Relaxed surfaces of YPdAu (I4mm)

Miller indices refer to the conventional cell with roughly a = 3.6 Å, c = 8.8 Å. A slab's termination, or an adsorbate's site, needn't be the most stable one. Unless it was free, the lattice is the bulk crystal's, which may come from another functional.

A (110) slab (6 Au, 6 Pd and 6 Y atoms), relaxed in r2SCAN:
18
Lattice="5.1762 0 0 -2.5881 4.4825 0 0 0 28.2405" pbc="T T F"
Y -2.588 4.482 7.623
Au 2.588 1.474 7.699
Pd 0 3.034 7.883
Au 0 1.49 10.23
Pd 2.588 3.08 10.154
Y 2.588 0.017 10.268
Au 2.588 1.51 12.837
Pd 0 3.013 12.816
Y 2.588 4.473 12.818
Au 0 1.51 15.404
Pd 2.588 3.013 15.424
Y 0 4.473 15.423
Y 0 0.017 17.973
Au 2.588 1.49 18.01
Pd 0 3.08 18.087
Pd 2.588 3.034 20.358
Au 0 1.474 20.541
Y 0 4.482 20.617

A (001) slab (3 Au, 3 Pd and 3 Y atoms), relaxed in r2SCAN with the first 3 atoms held:
9
Lattice="3.6601 0 0 0 3.6601 0 0 0 27.2352" pbc="T T F"
Pd 1.83 1.83 12.133
Y 0 0 13.591
Au 1.83 1.83 15.103
Pd 0 0 7.775
Y 1.83 1.83 9.108
Au 0 0 10.684
Pd 0 0 16.587
Y 1.83 1.83 18.059
Au 0 0 19.599

A (112) slab (7 Au, 7 Pd and 7 Y atoms), relaxed in r2SCAN with the first 9 atoms held:
21
Lattice="5.1762 0 0 0 5.176 0 0 0 30.2331" pbc="T T F"
Pd 0 0.031 12.133
Y 2.588 1.294 12.862
Au 0 2.603 13.618
Pd 2.588 3.913 14.374
Y 0 0 15.103
Au 2.588 1.309 15.859
Pd 0 2.619 16.615
Y 2.588 3.882 17.345
Au 0 0.015 18.1
Pd 0 2.551 7.968
Y 2.588 3.842 8.395
Au 0 0.014 8.984
Pd 2.588 1.294 9.881
Y 0 2.576 10.655
Au 2.588 3.909 11.342
Pd 2.588 1.281 18.976
Y 0 2.606 19.528
Au 2.588 3.868 20.425
Pd 0 0.096 21.032
Y 2.588 1.264 21.827
Au 0 2.76 22.344
